Relaxed structures from a DFT study of interstitial H in a stack of monoclinic HfO2(001) between TaC(001) electrodes

They can include metastable forms and reference structures, such as a clean host or a free molecule. Learned potentials proposed many of the starting structures, and made any amorphous part.

A periodic cell (C65HHf60O120Ta65), relaxed in r2SCAN:
311
Lattice="11.465 0 0 0.1213 11.555 0 0.0955 0.932 28.1631" pbc="T T T"
Ta 11.371 0.481 0.032
C 10.892 2.716 0.016
C 3.847 3.554 -0.001
C 1.229 5.369 0
Ta 3.387 5.721 0.04
Ta 5.179 8.566 0.03
Ta 9.779 9.387 0.01
C 9.169 0.062 0.057
Ta 4.251 1.338 0.07
Ta 8.793 2.336 0.086
Ta 1.612 3.153 0.084
Ta 6.097 3.949 0.078
Ta 7.959 6.655 0.052
Ta 0.873 7.581 0.057
C 4.872 10.707 0.079
Ta 7.12 11.212 0.085
Ta 10.518 4.982 0.198
Ta 5.634 6.246 2.126
C 11.362 0.488 2.224
Ta 2.089 0.92 2.207
C 4.308 1.362 2.22
Ta 6.548 1.824 2.19
Ta 10.909 2.66 2.244
C 1.67 3.143 2.233
Ta 3.897 3.586 2.233
C 6.085 4.035 2.239
C 10.514 4.939 2.244
C 3.471 5.81 2.21
C 7.879 6.714 2.204
Ta 10.111 7.209 2.244
C 0.851 7.596 2.221
Ta 3.051 8.035 2.212
C 5.273 8.487 2.198
Ta 7.506 8.923 2.152
C 9.694 9.382 2.207
Ta 0.427 9.841 2.225
C 2.644 10.258 2.203
Ta 4.844 10.697 2.248
C 7.071 11.147 2.231
Ta 9.302 11.569 2.245
C 8.732 2.267 2.25
Ta 8.248 4.51 2.261
Ta 1.317 5.375 2.258
C 2.103 0.928 4.438
Ta 4.323 1.369 4.43
C 6.518 1.816 4.439
Ta 1.651 3.146 4.442
C 3.883 3.59 4.439
Ta 6.102 4.054 4.445
C 8.309 4.489 4.439
Ta 10.519 4.932 4.45
Ta 3.487 5.818 4.427
C 5.677 6.26 4.421
Ta 7.87 6.716 4.431
C 3.058 8.031 4.413
Ta 5.276 8.473 4.436
C 7.483 8.926 4.434
C 0.44 9.822 4.43
C 4.851 10.701 4.437
Ta 7.063 11.136 4.436
C 9.276 11.603 4.45
Ta 11.374 0.5 4.451
Ta 8.722 2.268 4.454
C 10.938 2.708 4.491
C 1.259 5.368 4.46
C 10.101 7.155 4.465
Ta 0.854 7.587 4.468
Ta 9.693 9.367 4.453
Ta 2.635 10.253 4.453
C 4.308 1.37 6.645
Ta 3.841 3.603 6.647
C 6.093 4.032 6.63
Ta 8.334 4.495 6.62
C 7.891 6.706 6.636
Ta 3.071 7.985 6.611
C 5.275 8.487 6.643
Ta 0.389 9.821 6.63
Ta 4.901 10.697 6.623
C 7.075 11.151 6.626
C 11.37 0.487 6.689
Ta 2.128 0.982 6.669
Ta 6.495 1.794 6.685
C 8.732 2.267 6.66
C 1.677 3.151 6.693
C 10.517 4.936 6.69
Ta 1.257 5.335 6.675
C 3.469 5.807 6.671
Ta 5.698 6.276 6.713
Ta 10.058 7.162 6.71
C 0.837 7.587 6.666
Ta 7.508 8.945 6.732
C 9.689 9.381 6.652
C 2.645 10.254 6.653
Ta 9.268 11.589 6.658
Ta 10.958 2.712 6.782
Ta 6.074 3.999 8.728
Ta 2.632 10.18 8.704
Ta 11.428 0.484 8.841
Ta 4.272 1.29 8.813
Ta 8.712 2.285 8.802
C 8.284 4.477 8.825
Ta 7.868 6.564 8.802
Ta 0.88 7.595 8.812
C 3.043 8.013 8.839
Ta 5.21 8.543 8.78
Ta 9.776 9.488 8.81
Ta 7.088 11.229 8.775
C 2.16 0.931 8.929
C 6.492 1.831 8.918
Ta 1.704 3.184 8.897
C 3.879 3.588 8.857
Ta 10.524 4.922 8.856
Ta 3.433 5.834 8.856
C 5.665 6.245 8.947
C 0.468 9.821 8.858
C 4.842 10.682 8.896
C 9.306 11.622 8.905
C 1.258 5.372 8.963
C 10.021 7.136 9.007
C 7.512 8.984 8.963
C 10.902 2.706 9.167
O 4.412 1.487 10.949
O 7.8 6.453 10.933
O 0.306 7.696 10.903
O 8.351 2.482 10.986
H 4.976 3.841 11.018
O 5.692 8.387 10.961
O 9.693 9.633 11.016
O 0.919 11.68 10.99
Hf 6.448 1.722 11.119
O 1.719 2.969 11.13
O 3.753 5.573 11.066
Hf 5.768 6.232 11.096
Hf 7.578 9.409 11.136
O 7.094 11.331 11.051
O 5.927 3.958 11.212
O 10.322 5.046 11.284
Hf 9.809 6.995 11.324
O 3 8.689 11.302
Hf 10.164 3.011 11.396
Hf 2.534 1.071 11.614
Hf 10.948 10.859 12.014
Hf 2.635 4.384 12.278
Hf 1.556 7.959 12.327
O 10.241 1.183 12.397
Hf 4.512 9.142 12.451
O 8.428 8.209 12.562
O 3.597 10.943 12.61
O 1.688 6.045 12.806
O 3.246 2.507 13.188
O 5.411 7.237 13.216
O 0.791 9.663 13.182
O 6.408 9.815 13.315
O 1.483 0.67 13.5
O 6.027 1.536 13.521
O 9.222 3.17 13.482
O 11.022 7.337 13.501
O 4.157 4.831 13.686
O 1.05 3.9 13.807
O 8.11 6.081 13.947
O 3.225 8.515 13.93
O 10.148 10.793 13.941
Hf 7.312 7.878 14.198
Hf 9.53 1.273 14.346
Hf 4.924 3.082 14.403
Hf 2.46 10.584 14.375
Hf 0.407 5.755 14.493
Hf 6.27 11.349 14.709
Hf 1.686 2.254 14.771
Hf 4.129 6.652 14.833
Hf 10.834 9.054 14.825
Hf 8.49 4.437 14.872
O 11.176 1.809 15.222
O 6.534 3.992 15.211
O 8.885 8.637 15.245
O 4.301 11.088 15.16
O 2.078 6.36 15.323
O 8.157 11.773 15.496
O 10.452 4.78 15.701
O 3.572 2.492 15.784
O 5.976 7.036 15.796
O 1.287 9.433 15.769
O 6.601 9.622 16.04
O 8.894 2.576 16.073
O 11.269 7.229 16.133
O 2.08 11.897 16.06
O 4.327 5.029 16.261
O 5.788 1.062 16.423
O 1.299 3.316 16.594
O 3.671 7.881 16.556
O 10.483 10.141 16.611
O 8.206 5.456 16.734
Hf 3.832 0.578 17.015
Hf 10.755 2.917 17.024
Hf 8.479 9.784 16.974
Hf 6.192 5.213 17.11
Hf 1.687 7.544 17.055
Hf 7.535 1.603 17.335
Hf 5.384 8.53 17.403
Hf 0.777 10.831 17.418
Hf 3.03 3.955 17.478
Hf 9.93 6.239 17.455
O 11.206 1.086 17.773
O 8.955 8.004 17.823
O 4.459 10.349 17.804
O 6.665 3.391 17.864
O 2.148 5.778 17.919
O 8.558 11.488 18.248
O 3.88 2.218 18.364
O 10.83 4.55 18.38
O 6.26 6.84 18.446
O 1.707 9.16 18.405
O 2.473 11.701 18.623
O 9.272 2.491 18.652
O 7.048 9.405 18.661
O 4.756 4.753 18.838
O 0.144 7.112 18.756
O 6.475 1.248 19.169
O 4.295 8.203 19.225
O 1.96 3.629 19.267
O 11.243 10.541 19.263
O 8.91 5.935 19.351
Hf 10.124 0.766 19.587
Hf 3.363 10.014 19.628
Hf 5.636 3.058 19.7
Hf 1.07 5.442 19.696
Hf 7.933 7.729 19.687
Hf 2.386 1.772 19.991
Hf 9.357 4.098 20.04
Hf 7.098 11.032 20.024
Hf 4.812 6.453 20.131
Hf 0.181 8.739 20.118
O 0.375 1.495 20.382
O 9.644 8.528 20.395
O 5.101 10.711 20.433
O 2.821 6.057 20.545
O 7.374 3.676 20.552
O 4.264 2.082 20.938
O 8.97 11.284 20.89
O 11.231 4.381 20.993
O 6.7 6.673 21.089
O 2.09 9.021 21.06
O 9.583 2.2 21.248
O 2.794 11.485 21.197
O 7.347 9.184 21.283
O 0.569 6.83 21.391
O 5.168 4.481 21.546
O 2.01 2.792 21.842
O 4.409 7.602 21.838
O 6.73 12.189 21.869
O 9.032 4.937 21.984
O 11.256 9.728 21.99
Hf 4.714 11.807 22.199
Hf 11.463 2.48 22.26
Hf 2.462 7.18 22.328
Hf 9.203 9.494 22.278
Hf 7.08 4.752 22.389
Hf 8.304 1.439 22.637
Hf 3.67 3.475 22.626
Hf 10.798 5.717 22.724
Hf 1.554 10.531 22.678
O 9.642 7.468 22.798
Hf 6.147 8.155 22.774
O 3.134 5.426 23.149
O 0.599 12.286 23.09
O 5.296 10.089 23.18
O 4.539 1.866 23.518
O 7.246 3.043 23.5
O 9.159 11.294 23.464
O 0.224 4.038 23.575
O 6.938 6.347 23.718
O 2.426 8.835 23.729
O 3.235 11.42 23.698
O 9.94 2.152 23.858
O 7.844 9.003 23.885
O 1.039 6.661 24.057
O 4.964 7.923 24.422
O 2.779 3.329 24.529
O 9.823 5.395 24.62
Hf 8.803 7.127 24.649
O 0.596 10.344 24.601
Hf 4.061 9.774 24.806
Hf 10.703 11.81 24.817
Hf 2.264 5.237 25.035
Hf 3.247 1.456 25.182
Hf 0.694 8.44 25.16
O 10.307 8.174 25.279
Hf 10.626 3.549 25.427
Hf 6.776 2.717 25.912
Hf 5.678 6.684 25.885
Hf 7.617 10.157 25.878
O 7.246 12.167 25.918
O 11.386 1.657 25.986
O 6.193 4.76 25.988
O 3.599 6.349 25.996
O 4.765 2.14 26.121
O 8.762 3.161 26.119
O 0.925 4.353 26.135
O 7.558 7.748 26.102
O 5.584 9.803 26.073
O 9.627 10.639 26.054
O 3.11 11.176 26.082
C 2.212 1.87 28.007
C 6.642 2.735 28.121
C 5.729 7.138 28.06
C 10.191 8.087 28.148
C 3.169 8.964 28.066
C 7.596 9.906 28.072
C 0.549 10.76 28.088
C 8.419 5.438 28.151
Ta 2.718 11.196 28.152

A periodic cell (C65HHf60O120Ta65), relaxed in r2SCAN:
311
Lattice="11.465 0 0 0.1213 11.555 0 0.0955 0.932 28.1631" pbc="T T T"
Ta 11.371 0.484 0.035
C 10.893 2.719 0.014
C 3.853 3.556 0.016
C 1.233 5.369 0.007
Ta 3.385 5.721 0.046
Ta 5.179 8.564 0.032
Ta 9.783 9.388 0.01
C 9.169 0.064 0.058
Ta 4.249 1.34 0.074
Ta 8.795 2.339 0.09
Ta 1.609 3.152 0.093
Ta 6.096 3.951 0.085
Ta 7.964 6.656 0.054
Ta 0.873 7.582 0.058
C 4.873 10.71 0.084
Ta 7.123 11.213 0.088
Ta 10.523 4.983 0.2
Ta 5.639 6.247 2.133
C 11.363 0.49 2.225
Ta 2.086 0.925 2.215
C 4.308 1.363 2.227
Ta 6.549 1.825 2.199
Ta 10.914 2.664 2.241
C 1.672 3.146 2.242
Ta 3.894 3.587 2.248
C 6.086 4.036 2.246
C 10.516 4.94 2.247
C 3.474 5.811 2.218
C 7.88 6.717 2.207
Ta 10.11 7.208 2.246
C 0.853 7.596 2.222
Ta 3.054 8.032 2.212
C 5.275 8.488 2.201
Ta 7.503 8.928 2.157
C 9.695 9.384 2.204
Ta 0.433 9.846 2.224
C 2.646 10.258 2.204
C 7.071 11.15 2.234
Ta 9.307 11.574 2.245
C 8.735 2.27 2.253
Ta 8.252 4.513 2.266
Ta 1.319 5.373 2.264
Ta 4.84 10.701 2.252
Ta 11.379 0.52 4.449
C 2.105 0.928 4.442
Ta 4.322 1.361 4.447
C 6.522 1.821 4.448
Ta 1.649 3.159 4.448
Ta 6.112 4.053 4.448
C 8.311 4.494 4.443
Ta 3.495 5.828 4.441
C 5.679 6.264 4.43
Ta 7.864 6.723 4.438
C 3.059 8.032 4.414
Ta 5.272 8.486 4.446
C 7.484 8.931 4.433
Ta 9.694 9.378 4.445
C 0.44 9.826 4.428
C 4.852 10.704 4.438
Ta 7.058 11.141 4.443
C 9.277 11.608 4.448
Ta 8.73 2.268 4.453
C 10.937 2.71 4.495
C 3.888 3.591 4.479
Ta 10.514 4.918 4.457
C 1.259 5.37 4.466
C 10.102 7.159 4.461
Ta 0.858 7.575 4.467
Ta 2.64 10.245 4.454
C 6.103 4.045 6.649
Ta 8.303 4.521 6.622
C 7.89 6.717 6.641
Ta 3.051 7.984 6.614
C 9.689 9.387 6.643
Ta 0.374 9.818 6.623
Ta 4.907 10.704 6.624
C 7.074 11.162 6.636
C 11.374 0.489 6.682
Ta 2.132 0.986 6.668
C 4.31 1.371 6.661
Ta 6.488 1.833 6.696
C 8.732 2.268 6.668
C 1.688 3.157 6.706
Ta 3.88 3.603 6.698
C 10.513 4.944 6.689
Ta 1.284 5.345 6.68
C 3.473 5.807 6.685
Ta 5.681 6.249 6.725
Ta 10.076 7.199 6.688
C 0.835 7.588 6.658
C 5.279 8.481 6.654
Ta 7.535 8.938 6.717
C 2.643 10.249 6.65
Ta 9.268 11.569 6.652
Ta 10.954 2.707 6.795
Ta 2.631 10.148 8.704
Ta 11.44 0.478 8.833
Ta 4.24 1.178 8.81
Ta 8.782 2.266 8.817
Ta 6.223 4.027 8.794
C 8.307 4.496 8.843
Ta 10.479 4.933 8.832
Ta 7.892 6.654 8.813
Ta 0.844 7.587 8.81
Ta 5.226 8.553 8.79
Ta 9.766 9.488 8.811
Ta 7.09 11.229 8.788
C 2.147 0.919 8.916
C 6.499 1.834 8.912
Ta 1.567 3.204 8.899
C 3.852 3.589 8.887
Ta 3.418 5.923 8.864
C 3.039 8.02 8.853
C 0.46 9.823 8.851
C 4.844 10.667 8.914
C 9.304 11.625 8.895
C 1.252 5.383 8.961
C 5.678 6.234 8.966
C 10.04 7.15 8.992
C 7.511 8.991 8.96
C 10.904 2.704 9.186
H 4.075 3.514 9.954
O 4.401 1.47 10.915
O 7.825 6.545 10.921
O 0.289 7.702 10.903
O 8.408 2.425 10.963
O 3.719 5.636 11.026
O 5.696 8.396 10.951
O 9.684 9.632 11.004
O 7.089 11.365 11.045
O 0.934 11.667 10.993
Hf 6.419 1.862 11.092
O 1.772 2.973 11.104
O 6.062 3.997 11.087
Hf 5.799 6.032 11.116
Hf 7.548 9.434 11.165
O 2.964 8.754 11.283
Hf 10.171 3.031 11.44
O 10.302 5.068 11.356
Hf 9.804 7.017 11.394
Hf 2.545 1.059 11.627
Hf 10.948 10.855 12.007
Hf 2.68 4.391 12.254
Hf 1.56 7.957 12.314
O 10.293 1.194 12.414
Hf 4.516 9.118 12.421
O 8.445 8.261 12.601
O 3.62 10.941 12.618
O 1.704 6.04 12.796
O 3.252 2.508 13.19
O 5.419 7.237 13.221
O 0.783 9.654 13.178
O 6.403 9.818 13.303
O 1.495 0.659 13.502
O 6.013 1.555 13.539
O 9.206 3.162 13.471
O 11.013 7.324 13.482
O 4.195 4.839 13.647
O 1.052 3.888 13.778
O 8.106 6.087 13.927
O 3.216 8.492 13.907
O 10.136 10.787 13.928
Hf 7.301 7.889 14.205
Hf 9.53 1.266 14.343
Hf 4.922 3.091 14.413
Hf 2.471 10.572 14.368
Hf 0.415 5.74 14.472
Hf 6.261 11.359 14.692
Hf 1.688 2.251 14.762
Hf 4.132 6.654 14.821
Hf 10.83 9.05 14.819
Hf 8.489 4.446 14.861
O 11.176 1.805 15.217
O 6.543 3.996 15.213
O 4.303 11.074 15.167
O 2.08 6.343 15.316
O 8.891 8.62 15.258
O 8.15 11.767 15.488
O 10.452 4.776 15.684
O 3.566 2.482 15.784
O 5.972 7.025 15.799
O 1.286 9.424 15.761
O 6.604 9.604 16.023
O 8.894 2.573 16.064
O 11.272 7.224 16.12
O 2.081 11.888 16.057
O 4.329 5.005 16.237
O 5.787 1.056 16.423
O 3.671 7.88 16.542
O 1.297 3.321 16.581
O 10.483 10.146 16.598
O 8.207 5.46 16.723
Hf 3.831 0.573 17.013
Hf 10.754 2.915 17.015
Hf 1.687 7.539 17.044
Hf 8.477 9.781 16.967
Hf 6.192 5.21 17.102
Hf 7.534 1.6 17.328
Hf 9.932 6.241 17.446
Hf 5.384 8.525 17.398
Hf 0.778 10.828 17.41
Hf 3.027 3.95 17.47
O 11.21 1.085 17.769
O 8.962 8.006 17.826
O 4.462 10.344 17.803
O 6.667 3.389 17.86
O 2.154 5.776 17.915
O 8.558 11.486 18.242
O 3.88 2.216 18.362
O 10.828 4.55 18.369
O 6.261 6.837 18.442
O 1.708 9.156 18.398
O 9.273 2.489 18.646
O 2.474 11.697 18.621
O 0.145 7.109 18.748
O 7.047 9.404 18.654
O 4.755 4.752 18.827
O 6.474 1.247 19.165
O 4.292 8.196 19.219
O 1.955 3.624 19.259
O 8.908 5.933 19.343
O 11.24 10.537 19.255
Hf 10.124 0.764 19.581
Hf 3.363 10.009 19.624
Hf 5.636 3.057 19.693
Hf 1.071 5.44 19.689
Hf 7.933 7.727 19.683
Hf 2.385 1.77 19.987
Hf 9.356 4.096 20.032
Hf 7.098 11.03 20.019
Hf 4.812 6.45 20.126
Hf 0.18 8.737 20.112
O 0.376 1.489 20.381
O 9.645 8.523 20.395
O 5.1 10.707 20.432
O 7.373 3.674 20.547
O 2.821 6.052 20.542
O 4.264 2.08 20.935
O 8.97 11.281 20.884
O 11.23 4.379 20.986
O 6.699 6.671 21.087
O 2.089 9.019 21.055
O 9.583 2.198 21.244
O 2.795 11.482 21.195
O 7.347 9.181 21.28
O 0.568 6.828 21.386
O 5.167 4.48 21.539
O 2.01 2.793 21.837
O 4.408 7.602 21.834
O 6.73 12.187 21.866
O 9.032 4.938 21.978
O 11.257 9.729 21.984
Hf 4.715 11.805 22.196
Hf 11.462 2.479 22.257
Hf 2.462 7.179 22.324
Hf 9.203 9.494 22.274
Hf 7.079 4.753 22.383
Hf 8.303 1.44 22.633
Hf 3.67 3.474 22.621
Hf 10.796 5.717 22.719
Hf 1.553 10.531 22.675
O 9.643 7.469 22.798
Hf 6.147 8.153 22.773
O 3.135 5.425 23.147
O 0.6 12.286 23.09
O 5.296 10.087 23.18
O 4.54 1.865 23.517
O 7.245 3.044 23.496
O 9.16 11.295 23.46
O 0.223 4.039 23.572
O 6.937 6.346 23.716
O 2.425 8.835 23.725
O 3.236 11.419 23.696
O 9.939 2.153 23.856
O 7.843 9.002 23.884
O 1.04 6.661 24.054
O 4.962 7.92 24.421
O 2.777 3.328 24.526
O 9.823 5.395 24.617
Hf 8.803 7.127 24.648
O 0.595 10.344 24.598
Hf 4.06 9.773 24.805
Hf 10.702 11.812 24.814
Hf 2.264 5.237 25.032
Hf 3.252 1.456 25.178
Hf 0.693 8.439 25.157
O 10.306 8.174 25.28
Hf 10.626 3.55 25.425
Hf 6.777 2.719 25.916
Hf 5.678 6.686 25.887
Hf 7.616 10.158 25.879
O 7.244 12.168 25.92
O 11.385 1.659 25.985
O 6.194 4.763 25.996
O 3.6 6.34 26.003
O 4.764 2.146 26.126
O 8.761 3.165 26.121
O 0.924 4.358 26.134
O 7.558 7.747 26.104
O 5.583 9.799 26.076
O 9.625 10.642 26.053
O 3.115 11.178 26.082
C 2.215 1.873 28.01
C 6.642 2.738 28.127
C 5.729 7.136 28.065
C 10.195 8.088 28.146
C 3.17 8.965 28.07
C 7.597 9.907 28.074
C 0.549 10.76 28.087
C 8.419 5.44 28.158
Ta 2.72 11.2 28.153

A periodic cell (C65HHf60O120Ta65), relaxed in r2SCAN:
311
Lattice="11.465 0 0 0.1213 11.555 0 0.0955 0.932 28.1631" pbc="T T T"
Ta 11.369 0.487 0.036
C 10.883 2.729 0.02
C 3.843 3.56 0.005
C 8.316 4.514 0.008
C 1.222 5.378 0.003
Ta 3.382 5.726 0.046
Ta 5.171 8.566 0.034
Ta 9.774 9.394 0.017
C 9.162 0.071 0.065
Ta 4.242 1.351 0.071
Ta 8.791 2.344 0.094
Ta 1.603 3.162 0.088
Ta 6.092 3.959 0.089
Ta 7.952 6.668 0.063
Ta 0.868 7.59 0.062
C 4.867 10.717 0.084
Ta 7.112 11.218 0.09
Ta 10.51 4.992 0.208
Ta 5.629 6.257 2.138
C 11.355 0.499 2.226
Ta 2.083 0.938 2.208
C 4.302 1.372 2.222
Ta 6.538 1.831 2.199
C 1.663 3.154 2.239
Ta 3.89 3.602 2.241
C 3.463 5.819 2.216
C 7.874 6.723 2.219
C 0.844 7.604 2.225
Ta 3.043 8.036 2.213
C 5.268 8.495 2.2
Ta 7.505 8.931 2.157
C 9.688 9.393 2.211
Ta 0.418 9.853 2.229
C 2.638 10.266 2.201
C 7.064 11.156 2.236
C 8.725 2.279 2.261
Ta 10.903 2.671 2.251
C 6.08 4.045 2.25
Ta 8.245 4.522 2.277
C 10.505 4.947 2.258
Ta 1.306 5.379 2.258
Ta 10.104 7.215 2.257
Ta 4.837 10.702 2.253
Ta 9.295 11.585 2.252
Ta 11.371 0.524 4.447
C 2.096 0.939 4.437
Ta 4.316 1.373 4.44
C 6.511 1.828 4.448
C 3.875 3.599 4.444
Ta 3.476 5.835 4.433
C 5.667 6.272 4.435
C 3.052 8.041 4.414
Ta 5.275 8.491 4.439
C 7.474 8.94 4.438
C 0.432 9.832 4.429
C 4.845 10.712 4.435
Ta 7.051 11.147 4.449
Ta 8.713 2.271 4.472
C 10.931 2.719 4.498
Ta 1.648 3.171 4.45
Ta 6.091 4.061 4.453
C 8.299 4.5 4.488
Ta 10.512 4.928 4.473
C 1.252 5.378 4.466
Ta 7.86 6.733 4.45
C 10.093 7.168 4.47
Ta 0.843 7.579 4.47
Ta 9.677 9.391 4.456
Ta 2.634 10.254 4.454
C 9.268 11.614 4.451
C 4.298 1.381 6.648
Ta 3.856 3.592 6.643
Ta 3.069 8.027 6.611
Ta 0.406 9.826 6.622
Ta 4.859 10.728 6.617
C 7.058 11.175 6.64
Ta 9.284 11.604 6.646
C 11.367 0.499 6.684
Ta 2.113 0.954 6.665
Ta 6.488 1.871 6.699
C 8.717 2.28 6.679
C 1.668 3.159 6.696
C 6.076 4.054 6.654
Ta 8.292 4.521 6.7
C 10.502 4.948 6.707
Ta 1.252 5.37 6.688
C 3.459 5.822 6.677
Ta 5.686 6.245 6.725
C 7.877 6.716 6.653
Ta 10.053 7.172 6.698
C 0.829 7.599 6.663
C 5.264 8.493 6.653
Ta 7.487 8.932 6.722
C 9.684 9.392 6.651
C 2.639 10.261 6.65
Ta 10.929 2.724 6.788
Ta 2.634 10.177 8.715
Ta 11.448 0.496 8.841
Ta 4.256 1.283 8.819
Ta 8.744 2.157 8.811
Ta 5.923 3.998 8.805
Ta 7.893 6.824 8.806
Ta 0.842 7.608 8.813
C 3.043 8.027 8.833
Ta 5.216 8.553 8.794
Ta 9.756 9.526 8.803
C 0.46 9.834 8.85
Ta 7.049 11.188 8.783
C 2.147 0.936 8.917
C 6.486 1.838 8.918
Ta 1.71 3.193 8.89
C 3.85 3.596 8.875
C 8.295 4.519 8.867
Ta 10.612 4.949 8.858
Ta 3.383 5.868 8.871
C 4.827 10.69 8.898
C 9.302 11.632 8.906
C 1.258 5.391 9
C 5.671 6.252 8.964
C 10.043 7.153 9.001
C 7.499 9.012 8.979
C 10.895 2.715 9.161
H 8.133 4.497 9.947
O 4.405 1.454 10.94
O 8.423 2.464 10.939
O 7.83 6.482 10.904
O 0.279 7.733 10.912
O 3.718 5.692 11.049
O 5.709 8.405 10.956
O 9.671 9.658 11.008
O 0.94 11.666 10.988
Hf 6.413 1.884 11.094
O 1.708 2.952 11.131
O 6.054 4.01 11.091
Hf 5.791 6.049 11.117
O 7.085 11.394 11.053
Hf 7.55 9.468 11.198
O 10.313 5.041 11.267
O 2.97 8.752 11.281
Hf 10.228 2.99 11.39
Hf 9.802 6.998 11.377
Hf 2.55 1.058 11.635
Hf 10.968 10.834 12.01
Hf 2.691 4.382 12.211
Hf 1.575 7.934 12.309
O 10.273 1.163 12.393
Hf 4.52 9.115 12.422
O 8.445 8.232 12.577
O 3.623 10.932 12.626
O 1.68 6.004 12.766
O 3.257 2.504 13.181
O 5.435 7.232 13.218
O 0.8 9.629 13.182
O 6.426 9.817 13.287
O 1.496 0.646 13.503
O 6.016 1.557 13.546
O 9.235 3.152 13.465
O 11.015 7.301 13.481
O 4.188 4.84 13.636
O 1.06 3.875 13.782
O 8.127 6.07 13.916
O 3.226 8.472 13.903
O 10.158 10.772 13.931
Hf 7.315 7.864 14.197
Hf 9.541 1.256 14.334
Hf 4.92 3.099 14.409
Hf 2.475 10.56 14.371
Hf 0.425 5.721 14.469
Hf 6.269 11.357 14.689
Hf 1.694 2.243 14.757
Hf 4.143 6.643 14.815
Hf 10.843 9.03 14.818
Hf 8.504 4.425 14.851
O 11.184 1.792 15.215
O 6.553 3.99 15.203
O 8.898 8.611 15.246
O 4.312 11.057 15.166
O 2.089 6.34 15.301
O 8.16 11.758 15.478
O 10.461 4.763 15.685
O 3.573 2.469 15.779
O 5.984 7.013 15.792
O 1.297 9.409 15.764
O 6.61 9.597 16.02
O 8.901 2.562 16.061
O 11.281 7.211 16.12
O 2.088 11.873 16.056
O 4.339 4.987 16.226
O 5.796 1.037 16.427
O 3.682 7.865 16.541
O 1.305 3.307 16.58
O 10.492 10.13 16.597
O 8.216 5.449 16.716
Hf 10.761 2.904 17.012
Hf 1.696 7.53 17.04
Hf 8.484 9.771 16.96
Hf 3.959 12.116 17.011
Hf 6.203 5.2 17.095
Hf 7.542 1.59 17.325
Hf 9.938 6.229 17.442
Hf 5.393 8.517 17.394
Hf 0.784 10.816 17.409
Hf 3.035 3.938 17.467
O 11.216 1.074 17.768
O 8.966 7.995 17.82
O 4.467 10.332 17.803
O 6.674 3.38 17.856
O 2.159 5.764 17.907
O 8.565 11.476 18.236
O 3.887 2.205 18.359
O 10.835 4.539 18.368
O 6.268 6.828 18.437
O 1.715 9.145 18.397
O 9.28 2.479 18.645
O 2.48 11.687 18.621
O 0.153 7.099 18.747
O 7.055 9.396 18.651
O 4.761 4.744 18.822
O 6.484 1.24 19.165
O 4.3 8.189 19.218
O 1.963 3.615 19.256
O 8.913 5.924 19.338
O 11.247 10.528 19.254
Hf 10.131 0.755 19.579
Hf 3.37 10.001 19.623
Hf 5.642 3.049 19.689
Hf 1.077 5.431 19.687
Hf 7.94 7.719 19.678
Hf 2.391 1.761 19.985
Hf 9.362 4.089 20.03
Hf 7.104 11.022 20.015
Hf 4.819 6.441 20.123
Hf 0.187 8.728 20.111
O 0.381 1.482 20.381
O 9.651 8.514 20.394
O 5.106 10.701 20.43
O 7.378 3.669 20.546
O 2.826 6.046 20.54
O 4.269 2.076 20.933
O 8.975 11.272 20.88
O 11.235 4.374 20.985
O 6.705 6.665 21.083
O 2.094 9.012 21.055
O 9.588 2.192 21.244
O 2.799 11.476 21.195
O 7.352 9.175 21.278
O 0.574 6.822 21.386
O 5.171 4.477 21.536
O 2.014 2.789 21.835
O 4.414 7.595 21.832
O 6.736 12.183 21.865
O 9.037 4.936 21.975
O 11.261 9.727 21.981
Hf 4.72 11.802 22.194
Hf 11.467 2.475 22.256
Hf 2.467 7.175 22.323
Hf 9.207 9.492 22.272
Hf 7.084 4.753 22.38
Hf 8.305 1.441 22.634
Hf 3.674 3.471 22.619
Hf 10.799 5.714 22.718
Hf 1.555 10.528 22.674
O 9.651 7.469 22.802
Hf 6.151 8.151 22.77
O 3.14 5.421 23.148
O 0.606 12.285 23.095
O 5.3 10.085 23.179
O 4.544 1.863 23.514
O 7.249 3.044 23.496
O 9.164 11.294 23.458
O 0.223 4.036 23.571
O 6.942 6.345 23.713
O 2.428 8.833 23.725
O 3.241 11.417 23.695
O 9.94 2.151 23.857
O 7.848 9.002 23.884
O 1.043 6.657 24.055
O 4.967 7.921 24.42
O 2.777 3.324 24.522
O 9.822 5.394 24.617
Hf 8.804 7.129 24.649
O 0.592 10.338 24.597
Hf 4.062 9.772 24.803
Hf 10.702 11.809 24.815
Hf 2.266 5.234 25.033
Hf 3.254 1.455 25.175
Hf 0.696 8.435 25.159
O 10.311 8.165 25.292
Hf 10.624 3.55 25.424
Hf 6.774 2.723 25.919
Hf 5.676 6.69 25.89
Hf 7.614 10.16 25.883
O 7.242 12.172 25.923
O 11.373 1.658 25.991
O 6.193 4.768 25.998
O 3.596 6.351 25.998
O 4.764 2.15 26.123
O 8.759 3.172 26.127
O 0.924 4.353 26.134
O 7.559 7.747 26.108
O 5.581 9.802 26.077
O 9.622 10.643 26.057
O 3.111 11.179 26.08
C 2.205 1.876 28.008
C 6.638 2.745 28.129
C 5.725 7.144 28.067
C 3.162 8.972 28.069
C 7.59 9.913 28.078
C 0.544 10.766 28.088
Ta 2.712 11.206 28.149
C 10.182 8.093 28.159
